Relaxed structures from a DFT study of H at the asymmetric 52.2° grain boundary (3 -4 0)/(2 -11 10) (Σ75) in bcc Mo

They can include metastable forms and reference structures, such as a clean host or a free molecule. Learned potentials proposed many of the starting structures, and made any amorphous part.

A form of the boundary (8 H and 294 Mo atoms), relaxed in r2SCAN:
302
Lattice="9.4523 0 -0.0047 -3.1508 15.7539 0.0099 2.8107 -1.0212 31.4271" pbc="T T T"
Mo 1.575 7.876 0.003
Mo 4.711 7.894 -0.001
Mo 0.03 5.67 0.312
Mo 3.179 5.675 0.305
Mo 6.328 5.669 0.305
Mo 1.613 3.463 0.616
Mo 4.764 3.462 0.617
Mo 7.914 3.461 0.621
Mo 0.013 1.251 0.934
Mo 3.17 1.25 0.937
Mo 6.313 1.25 0.936
Mo -1.594 14.809 1.267
Mo 1.553 14.81 1.281
Mo 4.702 14.808 1.274
Mo -0.043 12.624 1.586
Mo 3.105 12.614 1.592
Mo 6.257 12.621 1.584
Mo -1.621 10.405 1.886
Mo 1.536 10.404 1.903
Mo 4.684 10.41 1.898
Mo 0.002 8.18 2.2
Mo 3.15 8.181 2.216
Mo 6.286 8.179 2.204
Mo 1.615 5.977 2.534
Mo 4.765 5.988 2.527
Mo 7.921 5.979 2.524
Mo 0.059 3.795 2.811
Mo 3.21 3.802 2.807
Mo 6.361 3.8 2.811
Mo 1.619 1.563 3.101
Mo 4.77 1.563 3.122
Mo 7.905 1.554 3.122
Mo -0.04 15.105 3.526
Mo 3.095 15.104 3.517
Mo 6.253 15.11 3.496
Mo -1.656 12.949 3.795
Mo 1.488 12.961 3.821
Mo 4.644 12.959 3.805
Mo 3.065 10.728 4.084
Mo -0.087 10.756 4.057
Mo 6.209 10.751 4.065
Mo 7.846 8.475 4.343
Mo 1.601 8.463 4.398
Mo 4.696 8.492 4.41
Mo 0.092 6.245 4.801
Mo 3.234 6.272 4.783
Mo 6.395 6.256 4.774
Mo 1.711 4.099 5.036
Mo 4.863 4.126 5.017
Mo 8.016 4.103 5.031
Mo 0.133 1.881 5.179
Mo 3.282 1.897 5.196
Mo 6.409 1.891 5.217
Mo -1.735 15.408 5.739
Mo 4.546 15.383 5.824
Mo 1.402 15.401 5.938
Mo 2.906 13.201 6.081
Mo -0.234 13.264 6.143
Mo 6.109 13.321 6.11
Mo 1.383 11.022 6.209
Mo 4.553 11.106 6.22
Mo 7.672 11.081 6.214
Mo -0.1 8.788 6.324
Mo 6.247 8.777 6.435
Mo 3.148 8.787 6.59
Mo 4.93 6.584 7.061
Mo 8.208 1.896 7.234
Mo 3.459 4.276 7.236
Mo 8.082 6.57 7.164
Mo 1.971 1.9 7.283
Mo 0.275 4.175 7.27
Mo 6.64 4.376 7.285
Mo 1.77 6.392 7.254
Mo 5.115 2.193 7.362
H 2.826 14.733 7.359
H 3.359 7.288 7.963
Mo 1.087 8.843 8.412
Mo 7.833 9.483 8.45
Mo 5.211 10.176 8.48
Mo 2.645 11.058 8.472
Mo -0.051 11.7 8.516
Mo 6.78 12.401 8.518
Mo 4.201 13.244 8.52
H 7.316 7.574 8.601
Mo 1.472 13.925 8.61
Mo -1.152 14.707 8.613
Mo 5.688 15.423 8.763
H 5.383 7.044 8.929
Mo 6.164 0.361 9.008
Mo 3.459 1.052 9.243
Mo 0.708 1.944 9.423
Mo 7.567 2.746 9.468
Mo 4.942 3.417 9.583
Mo 2.285 4.13 9.564
Mo 9.136 4.948 9.677
Mo 6.53 5.631 9.749
Mo 3.891 6.303 9.813
Mo 1.38 7.001 10.146
Mo 8.268 7.756 10.265
Mo 5.614 8.512 10.354
Mo 3.045 9.265 10.461
Mo 0.431 10.045 10.615
Mo 7.259 10.757 10.664
Mo 4.635 11.503 10.7
Mo 2.004 12.252 10.776
Mo -0.645 12.97 10.825
Mo 6.188 13.705 10.891
Mo 3.551 14.428 11
Mo 0.889 15.121 11.129
Mo 1.388 0.105 11.265
Mo 8.193 0.84 11.375
Mo 5.564 1.571 11.486
Mo 2.917 2.306 11.62
Mo 9.735 3.067 11.736
Mo 7.106 3.802 11.819
Mo 4.469 4.543 11.895
Mo 1.867 5.249 12.035
Mo 8.701 5.986 12.166
Mo 6.092 6.718 12.251
Mo 3.485 7.462 12.366
Mo 0.879 8.209 12.521
Mo 7.717 8.956 12.62
Mo 5.117 9.689 12.704
Mo 2.515 10.436 12.806
Mo -0.126 11.188 12.909
Mo 6.694 11.927 12.99
Mo 4.074 12.65 13.072
Mo 1.437 13.377 13.17
Mo -1.204 14.115 13.268
Mo 5.609 14.836 13.371
Mo 6.119 -0.193 13.478
Mo 3.488 0.54 13.591
Mo 10.294 1.268 13.702
Mo 7.657 2.001 13.808
Mo 5.033 2.737 13.918
Mo 2.409 3.472 14.021
Mo 9.227 4.208 14.13
Mo 6.601 4.944 14.233
Mo 3.995 5.683 14.335
Mo 1.384 6.418 14.46
Mo 8.213 7.157 14.57
Mo 5.598 7.902 14.674
Mo 2.999 8.644 14.783
Mo 0.378 9.387 14.897
Mo 7.2 10.126 15.002
Mo 4.584 10.866 15.103
Mo 1.964 11.6 15.202
Mo -0.668 12.334 15.303
Mo 6.153 13.066 15.402
Mo 3.519 13.796 15.505
Mo 0.885 14.524 15.61
Mo 10.85 -0.502 15.71
Mo 8.212 0.226 15.82
Mo 5.578 0.953 15.924
Mo 2.944 1.683 16.027
Mo 9.764 2.415 16.126
Mo 7.133 3.15 16.227
Mo 4.513 3.883 16.326
Mo 1.896 4.623 16.427
Mo 8.719 5.363 16.532
Mo 6.098 6.106 16.646
Mo 3.499 6.847 16.755
Mo 0.884 7.592 16.859
Mo 7.712 8.331 16.969
Mo 5.102 9.067 17.094
Mo 2.496 9.805 17.196
Mo -0.131 10.541 17.299
Mo 6.688 11.278 17.409
Mo 4.064 12.012 17.511
Mo 1.44 12.749 17.621
Mo -1.197 13.481 17.727
Mo 5.609 14.21 17.838
Mo 2.978 14.942 17.951
Mo 3.488 -0.087 18.058
Mo 10.301 0.635 18.161
Mo 7.66 1.373 18.259
Mo 5.023 2.1 18.357
Mo 2.402 2.823 18.439
Mo 9.223 3.561 18.52
Mo 6.582 4.313 18.623
Mo 3.98 5.061 18.725
Mo 1.38 5.793 18.809
Mo 8.217 6.54 18.908
Mo 5.612 7.288 19.063
Mo 3.004 8.032 19.178
Mo 0.396 8.764 19.263
Mo 7.23 9.501 19.394
Mo 4.628 10.206 19.534
Mo 1.991 10.948 19.61
Mo -0.638 11.682 19.693
Mo 6.18 12.443 19.809
Mo 3.533 13.178 19.943
Mo 0.904 13.909 20.054
Mo 7.709 14.645 20.164
Mo 8.208 -0.371 20.3
Mo 5.545 0.321 20.429
Mo 2.909 1.044 20.538
Mo 9.742 1.779 20.604
Mo 7.093 2.497 20.653
Mo 4.462 3.247 20.729
Mo 1.837 3.992 20.765
Mo 8.665 4.705 20.815
Mo 6.051 5.484 20.968
Mo 3.483 6.237 21.076
Mo 0.829 6.993 21.164
Mo 7.717 7.748 21.283
Mo 5.206 8.446 21.616
Mo 2.567 9.118 21.68
Mo -0.039 9.801 21.752
Mo 4.155 11.332 21.846
Mo 6.812 10.62 21.865
Mo 1.53 12.004 21.961
Mo 8.389 12.805 22.007
Mo 5.637 13.697 22.186
Mo 2.933 14.388 22.421
H 3.714 7.705 22.5
Mo 3.408 -0.673 22.666
Mo 10.249 0.042 22.816
Mo 7.624 0.825 22.819
H 1.781 7.176 22.828
Mo 4.896 1.506 22.909
Mo 2.317 2.349 22.911
Mo 9.148 3.05 22.913
Mo 3.886 4.574 22.949
Mo 6.452 3.692 22.957
Mo 1.264 5.266 22.979
Mo 8.01 5.906 23.017
H 5.738 7.461 23.466
H 6.271 0.017 24.07
Mo 2.457 10.373 24.144
Mo 3.982 12.556 24.067
Mo 7.126 12.849 24.146
Mo 7.327 8.357 24.176
Mo 5.638 10.473 24.193
Mo 8.822 10.574 24.16
Mo 0.889 12.853 24.195
Mo 1.015 8.179 24.265
Mo 4.167 8.165 24.368
Mo 5.948 5.962 24.839
Mo 2.849 5.972 24.994
Mo 9.197 5.962 25.105
Mo 4.544 3.643 25.209
Mo 1.425 3.669 25.215
Mo 7.714 3.728 25.22
Mo 2.988 1.428 25.319
Mo 6.191 1.549 25.348
Mo 9.331 1.485 25.286
Mo 7.695 -0.652 25.491
Mo 4.551 -0.633 25.605
Mo 10.831 -0.658 25.69
Mo 2.688 12.859 26.212
Mo 5.815 12.853 26.233
Mo 8.964 12.869 26.25
Mo 1.081 10.647 26.398
Mo 4.234 10.623 26.412
Mo 7.386 10.651 26.393
Mo 5.863 8.477 26.646
Mo 9.005 8.504 26.628
Mo 2.702 8.493 26.656
Mo 4.4 6.257 27.019
Mo 7.496 6.286 27.031
Mo 1.251 6.274 27.086
Mo 6.032 4.021 27.345
Mo 2.888 3.999 27.364
Mo 9.184 3.993 27.373
Mo 4.453 1.791 27.624
Mo 7.608 1.789 27.608
Mo 10.753 1.8 27.634
Mo 2.844 -0.361 27.933
Mo 6.002 -0.354 27.912
Mo 9.136 -0.355 27.903
Mo 1.192 13.195 28.307
Mo 4.327 13.187 28.307
Mo 7.477 13.187 28.328
Mo 2.735 10.95 28.618
Mo 5.886 10.947 28.622
Mo 9.037 10.955 28.618
Mo 1.176 8.771 28.905
Mo 4.332 8.762 28.902
Mo 7.481 8.773 28.895
Mo 2.811 6.57 29.225
Mo 5.947 6.569 29.213
Mo 9.094 6.569 29.229
Mo 4.413 4.339 29.531
Mo 7.561 4.346 29.527
Mo 10.718 4.345 29.543
Mo 2.84 2.128 29.845
Mo 5.992 2.135 29.837
Mo 9.14 2.126 29.843
Mo 7.544 -0.061 30.148
Mo 4.395 -0.059 30.155
Mo 10.691 -0.06 30.162
Mo 2.784 13.499 30.493
Mo 5.926 13.499 30.492
Mo 9.084 13.498 30.495
Mo 1.183 11.289 30.808
Mo 4.333 11.287 30.812
Mo 7.484 11.286 30.813
Mo 2.768 9.08 31.124
Mo 5.918 9.074 31.124
Mo 9.067 9.079 31.117
Mo 1.235 6.856 31.427

A form of the boundary (8 H and 294 Mo atoms), relaxed in r2SCAN:
302
Lattice="9.4523 0 -0.0035 -3.1508 15.7539 -0.006 2.8115 -1.0794 31.445" pbc="T T T"
Mo -1.575 7.877 -0.006
Mo 1.574 7.877 -0.007
Mo 4.728 7.876 -0.002
Mo 0.031 5.668 0.306
Mo 3.179 5.673 0.299
Mo 6.33 5.666 0.298
Mo 1.614 3.461 0.609
Mo 4.764 3.461 0.612
Mo 7.915 3.459 0.615
Mo 0.014 1.249 0.928
Mo 3.171 1.249 0.929
Mo 6.313 1.25 0.929
Mo -1.594 14.811 1.258
Mo 1.553 14.811 1.272
Mo 4.702 14.809 1.264
Mo -0.044 12.627 1.574
Mo 3.105 12.617 1.579
Mo 6.256 12.624 1.572
Mo -1.621 10.407 1.873
Mo 1.537 10.407 1.888
Mo 4.685 10.411 1.882
Mo 0.002 8.18 2.187
Mo 3.151 8.18 2.201
Mo 6.288 8.18 2.19
Mo 1.616 5.973 2.526
Mo 4.765 5.985 2.521
Mo 7.92 5.978 2.52
Mo 0.061 3.793 2.805
Mo 3.214 3.8 2.799
Mo 6.364 3.797 2.807
Mo 1.622 1.562 3.095
Mo 4.772 1.563 3.117
Mo 7.907 1.553 3.116
Mo -0.039 15.107 3.518
Mo 3.097 15.104 3.508
Mo 6.255 15.11 3.492
Mo -1.656 12.95 3.786
Mo 1.489 12.962 3.81
Mo 4.645 12.958 3.795
Mo -0.089 10.758 4.038
Mo 3.067 10.731 4.065
Mo 6.211 10.752 4.052
Mo 7.842 8.477 4.331
Mo 1.595 8.467 4.37
Mo 4.703 8.493 4.387
Mo 0.09 6.251 4.801
Mo 3.238 6.274 4.776
Mo 6.395 6.258 4.758
Mo 1.715 4.101 5.034
Mo 4.868 4.128 5.014
Mo 8.019 4.106 5.032
Mo 0.135 1.881 5.172
Mo 3.288 1.896 5.191
Mo 6.413 1.888 5.212
Mo -1.736 15.404 5.74
Mo 4.547 15.376 5.82
Mo 1.402 15.4 5.936
Mo 2.907 13.197 6.069
Mo -0.233 13.257 6.127
Mo 6.112 13.316 6.105
Mo 1.384 11.023 6.193
Mo 4.562 11.109 6.203
Mo 7.669 11.076 6.206
Mo -0.109 8.804 6.315
Mo 6.244 8.776 6.422
Mo 3.125 8.769 6.527
Mo 4.865 6.597 7.059
Mo 8.216 1.884 7.228
Mo 3.468 4.294 7.238
Mo 8.193 6.605 7.18
Mo 1.983 1.891 7.278
Mo 0.292 4.157 7.273
Mo 6.652 4.336 7.275
Mo 1.778 6.361 7.289
Mo 5.116 2.191 7.356
H 2.815 14.72 7.365
H 6.497 6.147 7.965
Mo 1.076 8.755 8.411
Mo 7.832 9.436 8.446
H 3.064 9.192 8.507
Mo 5.221 10.145 8.469
Mo 2.637 11.049 8.455
Mo -0.055 11.653 8.505
Mo 6.764 12.361 8.513
Mo 4.194 13.216 8.514
Mo 1.465 13.889 8.599
Mo -1.155 14.669 8.604
H 4.687 7.643 8.746
Mo 5.687 15.393 8.761
Mo 6.164 0.331 8.999
Mo 3.462 1.011 9.24
Mo 0.715 1.902 9.417
Mo 7.569 2.702 9.469
Mo 4.941 3.378 9.59
Mo 2.296 4.089 9.566
Mo 9.156 4.902 9.69
Mo 6.554 5.578 9.818
Mo 3.926 6.27 9.804
Mo 1.392 6.951 10.15
Mo 8.247 7.713 10.234
Mo 5.627 8.42 10.314
Mo 3.042 9.232 10.507
Mo 0.425 9.997 10.604
Mo 7.255 10.708 10.659
Mo 4.633 11.455 10.694
Mo 2 12.213 10.771
Mo -0.648 12.924 10.815
Mo 6.186 13.663 10.884
Mo 3.55 14.385 10.993
Mo 0.889 15.079 11.122
Mo 1.389 0.059 11.261
Mo 8.194 0.796 11.373
Mo 5.568 1.526 11.486
Mo 2.921 2.26 11.621
Mo 9.74 3.02 11.738
Mo 7.112 3.755 11.829
Mo 4.475 4.488 11.909
Mo 1.88 5.202 12.035
Mo 8.707 5.947 12.165
Mo 6.097 6.675 12.25
Mo 3.491 7.414 12.376
Mo 0.877 8.162 12.517
Mo 7.716 8.91 12.607
Mo 5.123 9.642 12.704
Mo 2.513 10.394 12.808
Mo -0.125 11.144 12.905
Mo 6.694 11.88 12.981
Mo 4.073 12.604 13.067
Mo 1.436 13.334 13.163
Mo -1.204 14.069 13.263
Mo 5.61 14.791 13.368
Mo 6.121 -0.239 13.476
Mo 3.49 0.495 13.59
Mo 10.297 1.222 13.702
Mo 7.662 1.954 13.811
Mo 5.036 2.69 13.918
Mo 2.41 3.427 14.024
Mo 9.235 4.164 14.13
Mo 6.608 4.9 14.238
Mo 4.001 5.635 14.339
Mo 1.387 6.373 14.46
Mo 8.215 7.113 14.569
Mo 5.603 7.858 14.672
Mo 2.999 8.598 14.782
Mo 0.376 9.341 14.891
Mo 7.204 10.082 14.997
Mo 4.585 10.822 15.098
Mo 1.963 11.558 15.199
Mo -0.667 12.289 15.296
Mo 6.154 13.021 15.398
Mo 3.52 13.752 15.501
Mo 0.886 14.48 15.608
Mo 7.701 15.207 15.713
Mo 8.227 0.194 15.827
Mo 5.593 0.922 15.934
Mo 2.959 1.654 16.037
Mo 9.78 2.385 16.139
Mo 7.15 3.117 16.236
Mo 4.528 3.853 16.338
Mo 1.909 4.593 16.439
Mo 8.737 5.334 16.545
Mo 6.114 6.077 16.654
Mo 3.51 6.816 16.764
Mo 0.898 7.562 16.867
Mo 7.726 8.302 16.976
Mo 5.112 9.039 17.096
Mo 2.505 9.775 17.198
Mo -0.122 10.511 17.306
Mo 6.703 11.248 17.412
Mo 4.077 11.984 17.517
Mo 1.451 12.72 17.624
Mo -1.184 13.452 17.733
Mo 5.623 14.179 17.846
Mo 2.992 14.913 17.959
Mo 3.503 -0.117 18.067
Mo 10.317 0.606 18.173
Mo 7.677 1.341 18.273
Mo 5.04 2.071 18.369
Mo 2.419 2.795 18.455
Mo 9.238 3.531 18.531
Mo 6.6 4.281 18.628
Mo 3.99 5.033 18.732
Mo 1.397 5.764 18.829
Mo 8.236 6.513 18.918
Mo 5.622 7.26 19.059
Mo 3.016 8 19.186
Mo 0.406 8.727 19.27
Mo 7.233 9.472 19.4
Mo 4.638 10.186 19.526
Mo 2.001 10.92 19.607
Mo -0.627 11.654 19.698
Mo 6.192 12.415 19.815
Mo 3.545 13.149 19.95
Mo 0.919 13.878 20.063
Mo 7.724 14.615 20.175
Mo 8.224 -0.404 20.313
Mo 5.563 0.289 20.442
Mo 2.927 1.012 20.552
Mo 9.761 1.751 20.621
Mo 7.113 2.461 20.664
Mo 4.48 3.219 20.741
Mo 1.858 3.967 20.777
Mo 8.688 4.677 20.831
Mo 6.071 5.443 20.929
Mo 3.486 6.254 21.122
Mo 0.866 6.962 21.202
Mo 7.721 7.724 21.285
Mo 5.187 8.404 21.631
Mo 2.559 9.097 21.618
Mo -0.043 9.773 21.746
Mo 4.172 11.297 21.846
Mo 6.817 10.586 21.869
Mo 1.544 11.973 21.967
Mo 8.398 12.773 22.019
Mo 5.651 13.664 22.196
Mo 2.949 14.344 22.437
Mo 3.426 -0.718 22.675
H 4.426 7.032 22.689
Mo 10.268 0.005 22.832
Mo 7.648 0.786 22.837
Mo 4.919 1.459 22.921
Mo 2.349 2.313 22.922
Mo 9.168 3.021 22.931
H 6.049 5.482 22.929
Mo 6.476 3.626 22.98
Mo 3.892 4.529 22.967
Mo 1.281 5.239 22.99
Mo 8.037 5.919 23.025
H 2.616 8.527 23.471
H 6.298 -0.046 24.071
Mo 7.335 8.313 24.147
Mo 3.997 12.484 24.079
Mo 2.461 10.338 24.16
Mo 5.645 10.38 24.198
Mo 8.821 10.517 24.163
Mo 0.897 12.791 24.208
Mo 7.13 12.783 24.157
Mo 0.92 8.069 24.256
Mo 4.248 8.077 24.377
Mo 5.988 5.905 24.909
Mo 2.869 5.899 25.014
Mo 9.222 5.87 25.12
Mo 1.444 3.598 25.229
Mo 4.551 3.566 25.232
Mo 7.729 3.651 25.242
Mo 3.001 1.358 25.33
Mo 9.346 1.418 25.308
Mo 6.206 1.478 25.366
Mo 7.711 -0.725 25.5
Mo 4.566 -0.702 25.615
Mo 10.849 -0.729 25.695
Mo 2.7 12.786 26.224
Mo 5.825 12.778 26.245
Mo 8.978 12.794 26.263
Mo 4.245 10.546 26.422
Mo 1.094 10.568 26.403
Mo 7.398 10.573 26.401
Mo 9.023 8.424 26.635
Mo 2.718 8.417 26.678
Mo 5.875 8.4 26.66
Mo 4.41 6.182 27.048
Mo 1.271 6.197 27.105
Mo 7.518 6.208 27.065
Mo 2.902 3.922 27.384
Mo 6.046 3.944 27.37
Mo 9.202 3.916 27.398
Mo 4.468 1.717 27.64
Mo 7.624 1.712 27.626
Mo 10.769 1.724 27.649
Mo 2.858 -0.436 27.943
Mo 6.016 -0.429 27.928
Mo 9.152 -0.432 27.917
Mo 1.206 13.121 28.32
Mo 4.341 13.112 28.319
Mo 7.491 13.113 28.341
Mo 2.749 10.878 28.629
Mo 5.899 10.874 28.636
Mo 9.052 10.882 28.631
Mo 1.193 8.696 28.916
Mo 4.349 8.689 28.914
Mo 7.497 8.702 28.91
Mo 2.825 6.494 29.245
Mo 5.962 6.494 29.235
Mo 9.111 6.495 29.248
Mo 7.576 4.267 29.548
Mo 4.428 4.263 29.553
Mo 10.734 4.268 29.563
Mo 9.157 2.047 29.861
Mo 2.857 2.051 29.863
Mo 6.008 2.058 29.857
Mo 4.411 -0.134 30.171
Mo 7.56 -0.136 30.164
Mo 10.707 -0.136 30.178
Mo 2.8 13.425 30.507
Mo 5.942 13.425 30.506
Mo 9.099 13.426 30.508
Mo 1.198 11.216 30.821
Mo 4.349 11.214 30.824
Mo 7.499 11.214 30.827
Mo 2.783 9.008 31.137
Mo 5.934 9.002 31.136
Mo 9.082 9.007 31.13

The guest in the perfect crystal (1 H and 144 Mo atoms), relaxed in r2SCAN:
145
Lattice="14.3525 0 0 -3.2855 13.9714 0 -6.0522 -6.5748 11.231" pbc="T T T"
Mo 5.538 6.988 0.001
Mo 8.303 10.478 0
Mo -0.345 3.129 0.302
Mo 2.425 6.612 0.312
Mo 5.191 10.103 0.313
Mo 7.953 13.594 0.309
Mo 10.888 2.748 0.622
Mo -0.688 6.233 0.625
Mo 2.079 9.727 0.624
Mo 4.846 13.219 0.624
Mo 7.785 2.365 0.936
Mo 10.552 5.858 0.937
Mo -1.034 9.349 0.936
Mo 1.736 12.844 0.936
Mo 4.682 1.991 1.248
Mo 7.439 5.481 1.249
Mo 10.206 8.973 1.249
Mo -1.368 12.455 1.246
H 0.09 0.646 1.638
Mo 1.62 1.652 1.557
Mo 4.329 5.107 1.56
Mo 7.093 8.597 1.561
Mo 9.85 12.076 1.561
Mo 12.733 1.259 1.882
Mo 1.214 4.734 1.872
Mo 3.981 8.221 1.871
Mo 6.744 11.713 1.873
Mo 9.677 0.858 2.186
Mo -1.9 4.357 2.186
Mo 0.868 7.844 2.184
Mo 3.634 11.336 2.184
Mo 6.573 0.48 2.497
Mo 9.339 3.976 2.498
Mo -2.244 7.466 2.496
Mo 0.524 10.958 2.497
Mo 3.467 0.102 2.812
Mo 6.23 3.598 2.809
Mo 8.996 7.09 2.808
Mo -2.589 10.575 2.809
Mo 3.124 3.228 3.125
Mo 5.884 6.715 3.119
Mo 8.649 10.204 3.121
Mo 0.36 -0.313 3.18
Mo 11.586 -0.653 3.437
Mo 0.004 2.853 3.444
Mo 2.771 6.338 3.431
Mo 5.537 9.83 3.431
Mo 8.477 -1.027 3.745
Mo -0.342 5.959 3.744
Mo 2.425 9.453 3.743
Mo -3.118 2.472 3.752
Mo 5.366 -1.404 4.057
Mo 8.129 2.09 4.058
Mo -3.455 5.583 4.058
Mo -0.687 9.074 4.056
Mo 2.258 -1.789 4.376
Mo 5.02 1.713 4.369
Mo 7.785 5.207 4.367
Mo -3.801 8.697 4.369
Mo -0.864 -2.166 4.689
Mo 1.91 1.337 4.685
Mo 4.674 4.831 4.681
Mo 7.439 8.322 4.679
Mo 10.377 -2.534 4.992
Mo -1.21 0.96 4.998
Mo 1.561 4.454 4.992
Mo 4.326 7.947 4.988
Mo 7.266 -2.91 5.303
Mo 10.031 0.583 5.306
Mo -1.554 4.076 5.306
Mo 1.214 7.568 5.303
Mo 4.155 -3.288 5.616
Mo 6.92 0.206 5.617
Mo -4.667 3.7 5.618
Mo -1.899 7.191 5.616
Mo 3.809 -0.171 5.93
Mo 6.574 3.322 5.927
Mo -5.011 6.815 5.927
Mo -2.243 10.305 5.931
Mo 3.462 2.946 6.241
Mo 6.229 6.438 6.236
Mo -5.358 9.929 6.241
Mo 0.697 -0.55 6.251
Mo 3.115 6.061 6.549
Mo -2.418 -0.924 6.554
Mo 0.35 2.567 6.556
Mo 5.882 9.554 6.55
Mo 8.822 -1.301 6.864
Mo -2.764 2.193 6.867
Mo 0.003 5.685 6.864
Mo 2.77 9.178 6.862
Mo 5.711 -1.678 7.176
Mo 8.476 1.814 7.176
Mo -3.108 5.308 7.176
Mo -0.342 8.8 7.176
Mo 2.599 -2.056 7.49
Mo 5.365 1.438 7.488
Mo -6.22 4.93 7.485
Mo -3.454 8.423 7.488
Mo -0.515 -2.432 7.802
Mo 2.252 1.06 7.801
Mo 5.019 4.552 7.797
Mo -6.566 8.047 7.797
Mo -3.628 -2.806 8.111
Mo -0.861 0.685 8.114
Mo 1.904 4.176 8.111
Mo 4.672 7.669 8.1
Mo 7.612 -3.185 8.42
Mo -3.974 0.309 8.424
Mo -1.207 3.801 8.425
Mo 1.559 7.294 8.422
Mo 4.499 -3.561 8.735
Mo 7.266 -0.068 8.735
Mo -4.319 3.425 8.737
Mo -1.552 6.917 8.735
Mo 1.387 -3.938 9.048
Mo 4.155 -0.445 9.048
Mo 6.921 3.046 9.047
Mo -4.664 6.54 9.046
Mo -7.774 6.158 9.349
Mo -1.724 -4.314 9.36
Mo 1.043 -0.822 9.363
Mo 3.808 2.67 9.36
Mo -4.835 -4.688 9.666
Mo -2.07 -1.195 9.671
Mo 0.695 2.294 9.673
Mo 3.457 5.78 9.662
Mo 6.397 -5.066 9.979
Mo -5.183 -1.573 9.982
Mo -2.417 1.92 9.985
Mo 0.348 5.41 9.983
Mo 3.287 -5.444 10.295
Mo 6.055 -1.95 10.295
Mo -5.53 1.542 10.296
Mo -2.763 5.035 10.295
Mo 0.177 -5.82 10.607
Mo 2.942 -2.326 10.607
Mo 5.71 1.163 10.607
Mo -5.874 4.657 10.605
Mo -2.932 -6.198 10.914
Mo -0.168 -2.703 10.92
Mo 2.598 0.789 10.92
Mo 5.365 4.273 10.917
Mo -3.274 -3.071 11.226
Mo 5.015 7.369 11.165

The guest in the perfect crystal (1 H and 143 Mo atoms), relaxed in r2SCAN:
144
Lattice="14.3525 0 0 -3.2855 13.9714 0 -6.0522 -6.5748 11.231" pbc="T T T"
Mo 2.759 3.493 0.002
Mo 5.526 6.987 0.002
Mo 8.296 10.486 0.003
Mo -0.354 3.085 0.31
Mo 2.413 6.61 0.315
Mo 5.18 10.103 0.315
Mo 7.983 13.6 0.309
Mo 10.892 2.736 0.627
Mo -0.698 6.225 0.626
Mo 2.064 9.73 0.629
Mo 4.845 13.221 0.626
Mo 7.776 2.364 0.938
Mo 10.54 5.857 0.939
Mo -1.047 9.348 0.938
Mo 1.729 12.845 0.937
Mo 4.668 1.988 1.249
Mo 10.195 8.972 1.248
Mo -1.402 12.47 1.246
Mo 7.427 5.482 1.253
Mo 1.542 1.607 1.56
Mo 4.312 5.099 1.562
Mo 7.086 8.602 1.561
Mo 9.854 12.096 1.554
Mo 12.796 1.227 1.868
Mo 1.2 4.728 1.875
Mo 3.972 8.218 1.876
Mo 6.734 11.714 1.875
Mo 9.676 0.855 2.184
Mo -1.91 4.351 2.185
Mo 0.857 7.848 2.187
Mo 3.62 11.335 2.188
Mo 6.566 0.48 2.498
Mo 9.333 3.97 2.493
Mo -2.255 7.466 2.498
Mo 0.498 10.969 2.49
Mo 3.45 0.103 2.811
Mo 6.214 3.596 2.813
Mo 8.984 7.095 2.813
Mo -2.603 10.588 2.806
Mo 0.33 -0.27 3.09
Mo 3.093 3.206 3.112
Mo 5.872 6.713 3.126
Mo 8.648 10.219 3.114
Mo 11.581 -0.647 3.427
Mo -0.011 2.839 3.427
Mo 2.76 6.327 3.436
Mo 5.534 9.83 3.436
Mo 8.465 -1.027 3.748
Mo 11.242 2.458 3.734
Mo -0.352 5.96 3.747
Mo 2.417 9.449 3.749
Mo 5.348 -1.403 4.056
Mo 8.126 2.09 4.058
Mo -3.464 5.577 4.058
Mo -0.701 9.081 4.056
Mo 2.238 -1.778 4.367
Mo 5.004 1.712 4.366
Mo 7.776 5.205 4.378
Mo -3.81 8.702 4.366
Mo -0.871 -2.154 4.683
Mo 1.892 1.333 4.682
Mo 4.661 4.831 4.686
Mo 7.425 8.321 4.684
Mo 10.372 -2.533 4.996
Mo -1.217 0.958 4.996
Mo 1.548 4.447 4.996
Mo 4.313 7.947 5.005
Mo 7.257 -2.908 5.308
Mo 10.027 0.581 5.3
Mo -1.561 4.071 5.301
Mo 1.201 7.567 5.306
Mo 4.142 -3.286 5.618
Mo 6.913 0.21 5.618
Mo 9.676 3.699 5.618
Mo -1.911 7.189 5.618
Mo 3.798 -0.168 5.929
Mo 6.561 3.328 5.936
Mo -5.027 6.816 5.935
Mo -2.257 10.307 5.928
Mo 0.687 -0.548 6.231
Mo 3.45 2.95 6.239
Mo 6.216 6.44 6.242
Mo -5.373 9.932 6.241
Mo -2.427 -0.922 6.552
Mo 0.337 2.567 6.552
Mo 3.107 6.065 6.554
Mo 5.869 9.552 6.555
Mo 8.81 -1.304 6.871
Mo -2.777 2.195 6.859
Mo -0.004 5.688 6.871
Mo 2.761 9.177 6.868
Mo 5.701 -1.68 7.18
Mo 8.463 1.822 7.179
Mo -3.124 5.309 7.178
Mo -0.346 8.801 7.18
Mo 2.583 -2.051 7.487
Mo 5.351 1.439 7.489
Mo 8.108 4.941 7.504
Mo -3.463 8.426 7.489
Mo -0.533 -2.43 7.8
Mo 2.239 1.071 7.8
Mo 5.006 4.56 7.811
Mo -6.578 8.047 7.804
Mo -3.651 -2.822 8.124
Mo -0.872 0.686 8.111
Mo 1.905 4.191 8.123
Mo 4.66 7.668 8.148
Mo 7.598 -3.19 8.431
Mo -3.985 0.303 8.425
Mo -1.212 3.804 8.424
Mo 1.554 7.296 8.43
Mo 4.5 -3.569 8.746
Mo 7.254 -0.068 8.738
Mo -4.332 3.428 8.741
Mo -1.562 6.919 8.738
Mo 1.383 -3.936 9.048
Mo 4.143 -0.449 9.049
Mo 6.909 3.049 9.053
Mo -4.671 6.543 9.05
Mo -1.73 -4.313 9.36
Mo 1.029 -0.819 9.359
Mo 3.799 2.669 9.361
Mo 6.553 6.168 9.365
Mo -4.857 -4.694 9.679
Mo -2.086 -1.202 9.674
Mo 0.688 2.301 9.675
Mo 3.455 5.794 9.681
Mo 6.4 -5.076 9.994
Mo -5.196 -1.574 9.989
Mo -2.426 1.917 9.983
Mo 0.337 5.413 9.989
Mo 3.278 -5.446 10.3
Mo 6.046 -1.948 10.299
Mo -5.541 1.542 10.298
Mo -2.773 5.035 10.298
Mo 0.163 -5.82 10.61
Mo 2.938 -2.331 10.608
Mo 5.698 1.174 10.611
Mo -5.887 4.659 10.609
Mo -2.955 -6.198 10.925
Mo -0.178 -2.704 10.921
Mo 2.586 0.788 10.921
Mo 5.345 4.312 10.927
H -4.809 -6.453 11.116
